Relaxed surfaces of LiCuO2 (C2/c)

Miller indices refer to the conventional cell with roughly a = 20.1 Å, b = 7.7 Å, c = 6.2 Å, beta = 115.6°. A slab's termination, or an adsorbate's site, needn't be the most stable one. Unless it was free, the lattice is the bulk crystal's, which may come from another functional.

A (22-1) slab (48 Cu, 48 Li and 96 O atoms), relaxed in r2SCAN+U with the first 74 atoms held:
192
Lattice="10.7552 0 0 -2.936 12.4492 0 0 0 27.7996" pbc="T T F"
O 1.456 12.063 11.491
O 10.221 0.108 11.616
Cu 1.142 3.18 11.608
Cu 6.519 3.18 11.608
O 2.817 6.253 11.601
Li -0.326 9.405 11.608
Li 5.051 9.405 11.608
O 8.646 6.747 11.725
O 0.124 4.672 11.98
Li 9.2 1.781 12.125
Cu 2.283 7.961 12.055
O 4.458 11.312 12.101
Li 3.883 2.126 12.211
Cu 7.88 8.341 12.231
O 5.811 5.353 12.279
Cu 6.47 0.425 12.502
Li -0.296 6.631 12.54
O 1.67 9.612 12.509
O 6.995 9.946 12.539
O -0.75 11.356 12.55
O 8.078 3.439 12.601
Li 1.172 0.684 12.77
Cu 5.164 6.967 12.813
O 5.757 2.077 12.882
O 0.249 2.466 13.047
O 3.357 3.968 13.023
Cu 2.404 5.532 13.24
Li 7.782 5.532 13.24
Cu 0.936 11.756 13.24
Li 6.314 11.756 13.24
O 4.56 8.597 13.433
O 1.452 7.095 13.458
O -0.948 8.986 13.598
Cu -0.356 4.096 13.667
Li 3.637 10.379 13.711
O 8.569 1.118 13.941
Li 5.105 4.432 13.941
O 7.486 7.624 13.879
O 2.623 12.156 13.931
O 3.138 1.451 13.972
Cu -1.661 10.638 13.979
Cu 7.684 2.722 14.249
O -1.002 5.71 14.202
Li 0.925 8.937 14.269
Cu 2.525 3.103 14.426
Li 6.364 9.282 14.356
O -2.586 12.2 14.379
O 4.685 6.391 14.5
O 6.917 4.316 14.755
Li -0.243 1.658 14.872
Li 5.135 1.658 14.872
O 1.991 4.811 14.88
Cu -1.711 7.883 14.872
Cu 3.667 7.883 14.872
O 5.343 10.955 14.865
O 0.417 11.45 14.989
O 2.649 9.375 15.244
Cu 7.745 0.214 15.319
O -0.835 3.566 15.365
Li 0.97 6.484 15.389
Cu 2.587 0.594 15.495
Li 6.409 6.829 15.475
O 8.337 10.056 15.542
O 7.132 1.865 15.773
O 1.701 2.199 15.803
O 4.711 3.61 15.814
Cu 8.995 5.127 15.766
Li 2.23 11.334 15.804
O -0.152 8.142 15.865
Li 3.698 5.387 16.034
O 8.282 6.779 16.146
Cu 7.69 11.669 16.077
O 2.775 7.168 16.311
O 5.882 8.671 16.286
O 1.943 12.225 7.175
O -0.389 10.957 7.419
O 6.058 4.649 7.511
O 0.825 4.249 7.606
Cu 4.349 1.38 7.718
Li 8.171 7.899 7.695
Li 3.656 12.448 7.924
Li 1.729 0.114 7.954
O 3.403 2.889 8.034
Cu 5.321 6.204 8.018
O 7.538 9.605 7.966
Cu 0.074 5.789 8.137
O 6.108 2.001 8.321
O -0.873 7.363 8.335
Cu 1.14 10.996 8.305
O 0.55 1.563 8.438
Li 2.593 4.674 8.355
O 4.829 7.825 8.387
Cu 6.498 10.907 8.441
Li 7.71 4.912 8.491
Cu -0.234 3.185 8.646
O 1.671 6.635 8.585
Li -1.468 10.05 8.745
O 5.412 12.375 8.69
O 9.514 4.675 8.779
Cu 5.398 3.623 8.898
Li 3.924 9.408 8.948
O 3.221 0.666 9.066
Li 7.911 1.805 9.248
Cu 1.022 8.197 9.21
O 4.456 5.224 9.263
O 7.508 6.726 9.279
O 2.721 11.115 9.314
Li 6.452 8.441 9.443
O 0.354 9.84 9.54
Cu 2.648 2.299 9.594
O -2.116 11.709 9.749
O 5.511 10.175 9.807
Cu -0.104 0.831 9.961
O 9.614 2.358 10.041
Cu -1.543 7.081 10.019
Li 3.953 7.083 10.042
Li 5.261 0.906 10.109
O 2.073 3.944 10.233
O 7.269 4.315 10.354
Cu 4.916 11.825 10.39
O 2.923 8.776 10.524
O 4.985 2.912 10.59
Li 1.282 5.741 10.551
Cu 6.587 5.973 10.732
O 8.454 9.203 10.724
Li -0.362 12.178 10.689
O 0.103 7.422 10.752
O 7.204 0.997 10.918
Li 9.176 4.174 10.871
Cu 2.202 10.453 10.95
Li 3.859 4.541 11.122
O 5.622 7.511 11.123
Cu 7.83 10.853 11.167
O 2.145 1.689 11.27
Li 0.802 3.962 16.37
Cu 6.419 4.025 16.494
Cu 4.903 10.222 16.496
Li -0.482 10.293 16.508
O 9.97 0.849 16.684
O 3.949 11.795 16.685
O 4.417 1.207 16.841
Li 8.799 2.501 16.796
Cu 2.158 8.784 16.942
O -0.784 12.296 17.135
O 8.12 4.353 17.16
O 0.365 5.807 17.216
Li 7.602 9.177 17.206
Cu 3.852 2.887 17.302
Li 6.19 1.099 17.434
O 6.098 6.321 17.442
Cu -0.559 7.392 17.476
O 1.569 10.405 17.526
Li 1.202 1.551 17.766
Cu 5.186 7.839 17.761
O 7.18 11.053 17.755
O 3.326 4.575 17.9
O -1.327 8.997 17.883
Cu 3.712 0.06 18.145
O 4.423 9.467 18.145
Cu 9.176 0.11 18.223
O 5.862 3.794 18.223
Li 2.219 6.322 18.195
Li 7.766 6.617 18.227
O 0.468 3.376 18.388
Li 3.385 11.144 18.45
Cu 4.946 5.313 18.475
Cu -0.484 4.945 18.648
O 1.654 8.225 18.656
O 8.372 1.684 18.778
O 2.979 2.285 18.807
Li -1.872 11.79 18.835
O -1.192 6.591 19.001
O 4.263 6.889 19.014
O 5.372 0.196 19.087
O 7.244 8.51 19.122
Cu 0.725 9.789 19.055
Li 6.077 10.082 19.143
Cu 2.109 3.863 19.235
O 0.218 0.938 19.389
Li 7.412 3.509 19.426
Li 3.345 8.396 19.425
O -0.014 11.401 19.374
Cu 10.002 2.4 19.463
O 5.12 11.748 19.458
Cu -1.849 8.745 19.611
O 9.265 4.004 19.84
O 1.585 5.427 19.828
Cu 7.044 0.792 19.854
Li 4.622 1.822 19.919
Li 0.475 7.045 20.04
O -0.228 8.941 20.354
O 6.351 2.26 20.45

A (13-1) slab (60 Cu, 60 Li and 120 O atoms), relaxed in r2SCAN+U with the first 95 atoms held:
240
Lattice="12.7907 0 0 -1.5285 14.3808 0 0 0 26.8357" pbc="T T F"
Li -0.473 11.912 11.105
Cu 7.908 14.159 11.134
Li 2.749 0.018 11.187
Cu 4.726 2.363 11.171
Li 11.121 2.363 11.171
Li 6.703 4.709 11.155
Cu 0.015 4.948 11.208
Li 8.396 7.195 11.238
Cu 3.961 9.554 11.171
Cu 10.357 9.554 11.171
Li 5.651 12.026 11.314
O 2.221 9.05 11.512
O 10.355 11.398 11.45
O 11.041 4.538 11.621
O 6.451 6.781 11.619
O 9.128 2.339 11.683
O 6.181 13.904 11.713
O 4.832 4.124 11.78
O 3.648 12.193 11.85
O -0.643 13.92 11.822
O 2.448 2.33 11.867
O 8.101 9.503 11.934
O -0.17 7.229 12.08
Cu 7.396 1.903 12.196
Cu 4.725 6.714 12.272
Li 0.308 9.147 12.323
Cu 10.363 13.899 12.293
Cu 0.729 2.199 12.447
Li 2.727 4.456 12.359
Li 9.122 4.456 12.359
Cu 6.353 9.395 12.426
Cu 1.963 11.647 12.359
Li 8.358 11.647 12.359
Li 3.618 14.147 12.396
Cu 10.849 7.009 12.522
O 5.625 1.683 12.638
O 8.615 13.79 12.784
O 0.623 4.789 12.938
O 3.006 6.582 12.851
O 4.569 9.373 12.897
O 0.277 11.1 12.868
O 9.116 6.573 13.035
O 10.536 9.39 13.005
O 11.794 2.131 13.099
O 7.204 4.374 13.098
O 1.705 14.243 13.206
O 6.362 11.895 13.268
Li 11.065 11.267 13.404
Li 9.849 1.717 13.48
Cu 5.439 3.964 13.51
Cu 0.728 6.549 13.547
Li 7.124 6.549 13.547
Li 2.705 8.895 13.531
Cu -0.036 13.74 13.547
Cu 6.36 13.74 13.547
Li 11.542 4.204 13.563
Cu 8.809 9.134 13.584
Li 4.399 11.381 13.614
Li 3.183 1.832 13.69
O 7.886 1.204 13.826
O 11.015 13.236 13.888
O 7.044 8.724 13.996
O 2.453 10.967 13.995
O 3.712 3.709 14.089
O 5.131 6.525 14.059
O 1.18 1.999 14.226
O 9.679 3.725 14.198
O 11.242 6.516 14.243
O 0.834 8.31 14.156
O 4.104 13.689 14.31
O 8.623 11.415 14.456
Cu 3.399 6.089 14.572
Cu 0.728 10.9 14.648
Li 5.889 1.452 14.735
Cu 12.285 1.452 14.735
Cu 7.894 3.704 14.669
Li 5.125 8.642 14.735
Li 11.521 8.642 14.735
Li 9.101 13.333 14.699
Li 1.149 3.952 14.771
Cu 9.523 6.385 14.822
Cu 2.356 13.581 14.801
Cu 6.851 11.195 14.898
O 1.627 5.869 15.014
O 10.599 0.905 15.244
O 6.147 3.595 15.16
O -0.991 10.768 15.227
O 9.416 8.975 15.314
O 0.571 13.559 15.272
O 5.119 10.759 15.411
O 6.539 13.576 15.381
O 7.797 6.317 15.475
O 3.207 8.56 15.474
O 3.893 1.7 15.644
O 12.027 4.049 15.582
O 3.317 1.556 7.246
O 8.709 8.742 7.22
O 7.109 6.345 7.288
O 6.142 13.276 7.41
Li 8.719 10.598 7.5
Li 7.86 0.759 7.743
Cu 7.093 8.49 7.73
Cu 1.614 1.326 7.771
Li 3.397 3.473 7.788
Cu 5.406 6.031 7.788
Li 2.621 10.903 7.942
Cu 10.732 13.526 7.944
Cu 9.502 3.908 7.961
O 3.71 5.413 7.981
O 9.308 12.367 8.021
Cu 4.469 13.305 8.003
O 5.827 0.843 8.122
O 12.685 0.901 8.07
O 8.235 2.559 8.087
O 6.957 10.635 8.233
O 5.358 8.013 8.269
O 2.743 12.74 8.339
O 9.707 5.803 8.381
O 0.901 10.49 8.412
O 1.579 3.566 8.509
Li 6.398 2.854 8.611
Li 9.597 7.946 8.747
Cu 4.074 0.837 8.758
Cu 7.879 5.595 8.796
Li 3.478 7.764 8.817
Cu 7.146 12.501 8.758
Li 10.68 0.876 8.921
Cu 1.929 5.443 8.871
Li 5.253 10.352 8.949
Li 0.812 12.721 8.88
Li 12.391 3.374 8.993
O 6.199 4.8 9.004
Cu -0.809 10.309 8.985
O -1.196 12.174 9.048
O 2.296 0.359 9.207
O 10.476 2.727 9.245
O 1.724 7.184 9.152
O 10.299 9.763 9.336
O 3.37 9.746 9.387
O 7.304 14.315 9.394
O 12.123 5.31 9.548
O 4.87 12.194 9.461
O 7.637 8.03 9.576
O 3.835 3.052 9.716
Cu 1.6 9.553 9.847
Cu 9.802 11.977 9.752
Cu 8.736 2.484 9.874
Li 4.383 4.929 9.933
Li -0.158 7.249 9.931
Cu 10.362 5.25 10.046
Cu 5.944 7.491 10.005
Li 7.592 9.976 10.012
Li 6.68 0.418 10.098
Li 0.352 0.579 10.086
Cu 3.171 12.368 10.094
Cu 2.064 2.861 10.155
O -0.105 9.16 10.248
O 8.055 11.878 10.263
O 4.648 0.593 10.523
O 7.003 2.365 10.452
O 8.556 5.18 10.476
O 4.277 6.895 10.492
O 11.22 0.173 10.695
O 0.32 2.431 10.656
O 1.728 5.2 10.704
O 1.441 12.372 10.749
O 5.696 10.025 10.835
O 10.331 7.707 10.893
Li 2.281 7.069 11.066
Li 5.958 5.557 15.757
Li 1.98 1.01 15.892
Li 8.627 1.078 15.858
Cu 3.91 3.51 15.91
Cu 10.29 3.51 15.919
Cu 1.453 8.117 15.861
Li 7.521 8.377 15.935
Li 3.174 10.5 15.881
Cu 9.507 10.779 15.924
Li -1.372 13.008 15.902
Cu 4.812 13.338 15.966
Li 11.937 5.989 16.084
O 8.533 3.027 16.248
O 3.962 5.351 16.169
O 0.049 0.636 16.267
O -0.301 7.886 16.351
O 1.157 10.694 16.432
O 9.481 12.531 16.4
O 3.005 13.229 16.542
O 10.024 6.187 16.589
O 7.258 10.684 16.619
O 5.604 8.338 16.674
O 1.614 3.855 16.866
Li 7.483 12.618 16.941
Cu 11.157 0.585 16.997
O 6.229 1.168 16.96
Cu -0.58 10.359 17.019
Li 0.975 12.63 16.993
Cu 3.882 7.893 17.079
Li 9.714 8.093 17.086
Cu -0.097 3.363 17.197
Li 1.639 5.741 17.217
Cu 8.349 5.677 17.177
Cu 5.506 10.449 17.232
Cu 4.477 0.946 17.345
Li 6.737 3.118 17.45
O 2.115 7.692 17.522
O 10.403 10.374 17.54
O 10.924 3.201 17.607
O 5.454 13.047 17.64
O 9.505 0.775 17.718
O 4.092 3.204 17.721
O 6.619 5.386 17.722
O 3.723 10.444 17.719
O -0.788 12.633 17.757
O 7.964 7.95 17.86
O 2.834 0.797 18.046
Cu 2.36 2.61 17.997
Li 4.66 5.1 18.043
O -0.215 5.988 18.047
Cu 6.32 7.263 18.044
Cu -0.115 7.729 18.15
Li 2.028 9.634 18.128
Li 3.813 12.205 18.101
Li 0.79 0.294 18.256
Cu 7.19 0.369 18.341
Li 10.852 5.166 18.295
Cu 10.333 12.263 18.31
Li 9.12 2.768 18.385
Li 7.861 9.818 18.394
O 0.666 2.336 18.513
O 4.602 6.971 18.479
O 0.036 9.485 18.506
O 9.022 4.799 18.557
O 10.115 14.149 18.648
O 7.409 2.017 18.922
O 6.121 10.385 18.899
Cu 8.345 13.914 19.045
O 8.715 12.085 19.218
Li 6.7 11.977 19.601
O 6.671 13.892 19.637

A (33-1) slab (60 Cu, 60 Li and 120 O atoms), relaxed in r2SCAN+U with the first 96 atoms held:
240
Lattice="10.7552 0 0 -0.4104 17.4595 0 0 0 26.6499" pbc="T T F"
Cu 1.008 8.805 11.06
O 0.295 10.499 11.125
O 2.025 16.135 11.068
Li 6.629 0.038 11.205
Li 1.313 0.393 11.226
O 5.543 10.912 11.215
Li 6.466 9.11 11.275
O 0.292 2.132 11.413
O 6.121 2.641 11.443
O 7.479 7.323 11.391
Cu 10.513 3.894 11.54
Cu 4.938 12.629 11.519
Cu 5.355 4.301 11.642
O 4.469 5.935 11.645
O 9.9 5.601 11.677
Li 10.398 13.01 11.725
O 4.291 14.314 11.742
O 9.978 15.039 11.908
Li 3.788 7.845 11.995
Cu 9.166 7.845 11.995
Cu 3.583 16.574 11.995
Cu 8.961 16.574 11.995
O 8.353 0.65 12.081
O 3.285 1.375 12.247
Li 7.934 2.679 12.265
O 3.107 9.754 12.345
O 8.432 10.088 12.312
Cu 2.222 11.388 12.348
Cu 7.819 11.795 12.45
Cu 2.639 3.06 12.47
O 1.456 13.048 12.547
O 0.097 8.366 12.598
O 7.285 13.558 12.576
Li 1.111 6.579 12.714
O 2.034 4.778 12.775
Li 6.264 15.297 12.764
Li 0.947 15.652 12.784
O 7.282 5.19 12.864
Cu 6.568 6.885 12.929
O 5.142 17.014 12.922
O 5.644 8.494 13.031
O 9.682 3.306 13.08
O 0.831 0.153 13.237
Li 5.256 1.73 13.158
Cu 10.634 1.73 13.158
Li 5.051 10.46 13.158
Li 10.429 10.46 13.158
O 4.458 12.425 13.286
O 4.961 3.905 13.395
Cu 3.534 14.034 13.388
Li 9.155 5.267 13.533
O 2.821 15.729 13.453
O 8.068 16.141 13.542
Li 3.838 5.622 13.553
Li 8.991 14.34 13.602
O 2.817 7.361 13.74
O 10.005 12.553 13.718
Cu 7.874 0.4 13.846
O 8.646 7.871 13.77
Cu 2.283 9.124 13.867
Cu 7.88 9.531 13.969
O 1.67 10.831 14.004
O 6.995 11.165 13.972
Li 2.579 0.781 14.052
O 7.227 2.085 14.07
O 2.159 2.81 14.236
Cu 1.142 4.345 14.322
Cu 6.519 4.345 14.322
Cu 0.936 13.074 14.322
Li 6.314 13.074 14.322
O 0.124 5.88 14.408
O 5.811 6.605 14.574
Li 10.459 7.909 14.592
O 0.202 15.318 14.64
O 5.633 14.984 14.672
Cu 4.748 16.618 14.675
Cu 5.164 8.29 14.798
Cu 10.345 17.025 14.777
O 4.392 0.819 14.874
O 10.221 1.328 14.904
O 2.623 13.596 14.925
Li 3.637 11.809 15.041
Li 9.2 3.067 15.091
Li 3.883 3.422 15.111
O 4.56 10.007 15.102
O 8.078 4.784 15.249
O 9.807 10.42 15.191
Cu 9.094 12.114 15.256
O 1.452 8.536 15.407
O 8.17 13.723 15.358
Cu 2.404 6.96 15.486
Li 7.782 6.96 15.486
Li 2.199 15.689 15.486
Li 7.577 15.689 15.486
O 7.394 0.196 15.613
O 3.357 5.383 15.564
Li 5.606 2.999 7.307
O 5.152 4.736 7.398
Cu 4.49 6.32 7.739
O 8.975 8.696 7.723
O 3.125 17.245 7.705
O 3.788 8.025 7.797
Cu 2.772 1.401 7.893
O 2.269 3.057 7.91
Li 2.804 9.813 7.927
O 8.609 16.957 7.901
O 7.34 2.705 7.997
Cu 8.304 1.136 8.116
Li 1.35 4.767 8.077
Cu 8.424 10.268 8.145
Li 6.841 5.124 8.227
O 7.473 11.843 8.217
O 1.877 12.271 8.278
Li 6.781 13.497 8.308
O 9.909 2.036 8.38
Li 0.06 -0.002 8.524
O 2.936 5.709 8.526
O 0.545 6.688 8.485
O 6.125 7.129 8.511
Cu 5.316 8.856 8.497
O 4.421 10.416 8.526
O 0.475 15.561 8.526
Li 5.17 0.257 8.647
Li -0.142 8.577 8.551
Cu 1.404 13.996 8.553
Li 3.849 3.917 8.748
Cu 9.257 3.68 8.815
O 10.066 11.042 8.758
O 8.611 5.323 8.898
Cu 2.262 7.375 8.875
Li 8.209 7.393 8.901
Li 3.72 12.19 8.934
O 6.991 0.184 9.021
O 4.951 2.184 9.041
Li 9.271 12.754 8.981
O 3.111 14.806 8.988
O 8.209 14.429 9.126
O 6.91 9.62 9.165
Cu 7.56 16.139 9.151
O 1.891 0.685 9.296
O 1.647 9.057 9.291
Cu 2.42 16.503 9.25
Cu 6.31 11.32 9.544
Cu 1.011 11.342 9.637
Li 1.443 2.72 9.707
Cu 6.66 2.659 9.706
O 5.435 12.951 9.734
O 0.113 13.544 9.845
O 0.391 4.401 9.866
O 5.999 4.905 10.05
Cu 10.532 6.175 10.04
Li 4.846 14.855 9.99
Cu -0.318 15.288 10.142
Cu 5.406 6.62 10.206
O 9.71 7.806 10.236
O 8.316 3.077 10.37
Li 9.51 1.436 10.478
O 4.841 8.295 10.495
Li 3.851 10.014 10.472
O 9.889 17.039 10.484
O 4.735 -0.002 10.555
Cu 4.048 1.707 10.609
Li 9.302 10.545 10.554
O 2.593 11.771 10.592
O 6.649 15.513 10.647
O 3.108 3.306 10.707
Li 7.947 5.291 10.829
Cu 7.686 13.978 10.83
Li 2.688 5.413 10.887
O 8.643 12.398 10.931
Li 2.404 14.02 10.927
O 1.907 7.206 11.05
Cu 6.408 1.775 15.699
O 7.505 9.14 15.74
O 2.168 0.263 15.815
Li 1.061 1.979 15.768
O 5.745 3.481 15.767
O 0.21 3.865 15.836
Li 0.808 10.412 15.764
Li 6.645 10.974 16.101
O 0.396 13.112 16.086
Cu 10.371 5.602 16.168
Cu 4.996 14.468 16.349
Cu 10.308 14.745 16.271
O 4.137 16.063 16.344
Li 5.057 6.023 16.369
O 9.825 7.32 16.467
O 5.981 12.908 16.55
Cu 3.752 0.762 16.583
O 4.641 8.024 16.585
O 9.85 16.558 16.56
Li 9.076 0.804 16.667
Cu 9.084 9.544 16.682
Cu 3.743 9.619 16.742
Li 2.284 13.167 16.785
O 8.373 11.824 16.935
Cu 7.66 4.323 16.998
O 8.602 2.718 17.06
O 3.395 3.143 17.141
Cu 2.558 4.755 17.129
O 6.871 5.964 17.071
O 3.013 11.332 17.07
Li 0.868 8.274 17.246
Cu 7.751 13.552 17.238
O 5.514 1.289 17.252
O 1.894 6.483 17.256
O 7.105 15.215 17.382
Li 6.174 16.992 17.358
Li 6.43 8.931 17.477
O -0.004 9.963 17.526
Cu 4.676 12.139 17.612
O 5.55 10.631 17.726
O 3.925 13.814 17.704
Cu 0.721 17.219 17.656
Li 10.366 3.346 17.756
Li 5.091 3.638 17.817
O 1.396 15.524 17.796
O 0.457 1.444 17.945
O 9.799 5.354 17.904
Li 10.025 11.727 17.944
O 9.569 14.242 17.899
Li 3.247 15.584 18.045
Cu 8.924 7.005 18.052
Li 3.539 7.258 18.087
O 8.284 8.689 18.092
O 2.603 9.099 18.103
Li 8.548 16.125 18.144
O 2.843 0.627 18.222
Cu 2.093 2.291 18.168
O 8.055 0.349 18.323
Cu 7.444 1.988 18.313
Cu 1.65 10.675 18.282
O 1.505 3.977 18.44
O 4.664 5.669 18.364
O 6.89 3.693 18.545
Cu 0.649 13.974 18.509
Li 0.719 5.626 18.658
Cu 6.332 6.019 18.796
O 0.925 12.222 18.884
O 7.885 6.547 19.452

A (021) slab (48 Cu, 48 Li and 96 O atoms), relaxed in r2SCAN+U with the first 76 atoms held:
192
Lattice="10.0246 0 0 4.6642 13.689 0 0 0 27.8909" pbc="T T F"
Cu 4.112 0.827 11.512
Li 11.443 7.566 11.485
O 10.178 11.305 11.685
O 7.533 9.063 11.797
Cu 6.192 12.762 11.839
O 10.163 2.82 11.862
O 5.217 3.184 11.945
Li 8.899 6.01 11.892
Cu 3.796 6.287 12.123
Li 11.07 13.075 12.114
O 12.312 9.728 12.171
O 7.749 0.842 12.319
O 9.653 7.959 12.349
Cu 6.189 4.69 12.462
Li 11.201 4.69 12.462
Cu 8.521 11.534 12.462
Li 13.534 11.534 12.462
O 2.725 1.421 12.575
O 4.63 8.538 12.605
Cu 8.583 3.093 12.801
Li 5.972 9.994 12.81
O 4.73 13.341 12.753
Li 3.479 3.37 13.032
O 7.162 6.196 12.979
O 4.846 0.317 13.127
O 12.24 6.56 13.062
Cu 10.85 10.307 13.085
O 6.865 11.764 13.239
Li 0.936 1.814 13.439
Cu 8.266 8.553 13.412
Li 5.764 2.059 13.611
Cu 3.145 8.969 13.602
O 7.041 3.585 13.676
O 9.66 5.344 13.657
O 4.342 5.539 13.704
O 12.101 12.506 13.833
O 9.387 10.982 13.986
Cu 3.259 0.471 14.054
Cu 8.272 0.471 14.054
O 1.796 3.649 14.123
Li 5.592 7.316 14.054
Li 10.604 7.316 14.054
O 9.107 2.125 14.276
O 6.841 9.093 14.405
O 4.142 11.046 14.432
Cu 8.038 5.662 14.506
O 11.548 9.287 14.452
Li 5.419 12.572 14.497
Cu 2.917 6.078 14.696
Li 10.247 12.817 14.669
O 4.318 2.867 14.87
O 1.673 0.625 14.981
Cu 10.357 4.324 15.024
O 8.967 8.071 15.046
O 4.022 8.435 15.13
Li 7.704 11.261 15.077
Li 5.211 4.637 15.299
Cu 12.625 11.538 15.307
O 6.453 1.29 15.356
O 6.553 6.093 15.504
O 8.458 13.21 15.534
Cu 2.662 3.097 15.647
Li 7.674 3.097 15.647
Cu 4.994 9.941 15.647
Li 10.006 9.941 15.647
O 8.795 0.1 15.79
O 11.554 6.673 15.759
O 8.895 4.903 15.937
Li 10.138 1.556 15.994
Cu 7.387 8.344 15.986
Li 12.309 8.621 16.217
O 5.966 11.447 16.163
O 11.045 11.811 16.247
Cu 4.991 1.869 16.27
O 3.65 5.568 16.312
O 11.03 3.326 16.423
Li 7.945 5.227 7.372
O 6.714 8.769 7.394
O 4.349 2.138 7.555
O 8.877 6.888 7.707
Cu 5.279 3.667 7.815
O 6.136 5.184 7.868
O 6.475 0.649 8.055
Cu 10.451 4.291 8.116
O 11.38 6.022 8.423
Cu 5.351 9.306 8.409
Li 7.498 2.212 8.527
Li 2.758 2.684 8.545
O 8.641 3.734 8.549
Cu 7.373 7.546 8.562
O 5.684 11.168 8.563
O 10.822 11.772 8.745
Cu 9.983 10.19 8.789
Cu 4.93 1.053 8.902
Li 10.089 1.046 8.983
O 3.538 4.49 8.988
Li 12.273 7.936 9.032
Li 4.869 6.123 9.141
O 0.921 2.668 9.187
Cu 9.731 6.413 9.236
O 3.65 9.487 9.187
Cu 11.958 13.151 9.199
O 5.747 7.784 9.365
O 8.37 9.561 9.351
O 5.887 3.263 9.503
Li 7.025 13.209 9.483
Li 7.21 4.754 9.641
Cu 4.319 11.561 9.608
O 8.34 0.914 9.744
O 3.326 1.225 9.851
Cu 2.079 5.162 9.894
O 10.701 8.818 9.861
O 8.058 6.521 9.982
Cu 9.471 3.277 10.182
Li 6.872 10.443 10.245
Li 9.571 12.217 10.168
O 5.32 13.469 10.317
Cu 4.375 3.763 10.447
O 12.805 12.054 10.432
O 5.524 0.302 10.499
Li 11.796 10.43 10.464
O 3.244 7.297 10.647
O 10.629 5.835 10.775
Cu 9.087 8.836 10.844
Li 1.85 2.319 10.944
Cu 4.131 8.94 10.891
O 7.684 12.122 10.907
Li 6.764 2.061 11.013
O 8.037 3.799 11.194
O 5.336 5.782 11.237
Li 6.601 7.325 11.231
O 4.983 10.547 11.167
Cu 9.184 0.35 11.3
O 2.748 4.093 11.269
Cu 2.412 0.173 16.59
Li 9.726 7.089 16.67
Cu 7.345 0.548 16.784
O 5.83 8.825 16.853
O 8.428 10.535 16.904
O 13.166 10.731 16.876
O 6.239 4.048 17.045
Li 4.505 7.36 17.027
O 3.533 2.489 17.192
Cu 2.038 5.661 17.221
Cu 7.043 5.718 17.232
Li 4.358 12.285 17.203
O 7.879 7.353 17.442
O 10.635 8.955 17.441
Li 9.317 12.256 17.364
O 8.379 2.595 17.581
O 1.168 1.037 17.657
O 5.774 0.991 17.701
Li 9.571 4.118 17.693
Li 4.348 4.156 17.755
Cu 6.81 10.903 17.767
Cu 11.805 11.476 17.911
O 10.428 5.82 17.976
Li 1.742 2.847 18.15
O 7.72 13.21 18.166
O 13.001 13.682 18.223
O 3.013 8.025 18.291
Cu 9.099 9.507 18.301
Li 4.115 1.033 18.517
Cu 6.871 3.088 18.529
Li 3.706 9.814 18.549
O 2.575 4.607 18.673
Li 6.663 8.347 18.672
Cu 9.278 1.549 18.834
O 5.431 11.592 18.822
Cu 11.284 8.047 18.904
O 10.552 12.334 18.855
O 7.41 5.381 18.985
Cu 6.068 13.377 18.95
O 5.323 7.135 19.114
O 7.569 9.995 19.135
O 10.335 3.208 19.333
Li 6.825 0.256 19.407
O 12.618 11.06 19.434
Li 8.893 6.591 19.484
O 5.425 3.629 19.559
O 9.646 8.356 19.588
Cu 11.096 5.019 19.734
Cu 5.753 5.455 19.744
Cu 3.603 6.938 19.651
O 7.615 2.171 19.909
Li 13.927 12.264 19.893
O 10.094 0.318 19.954
Li 3.687 4.077 20.209
O 11.879 6.804 20.192
Li 8.857 3.64 20.496
O 9.685 5.338 20.695
O 4.292 5.701 20.783
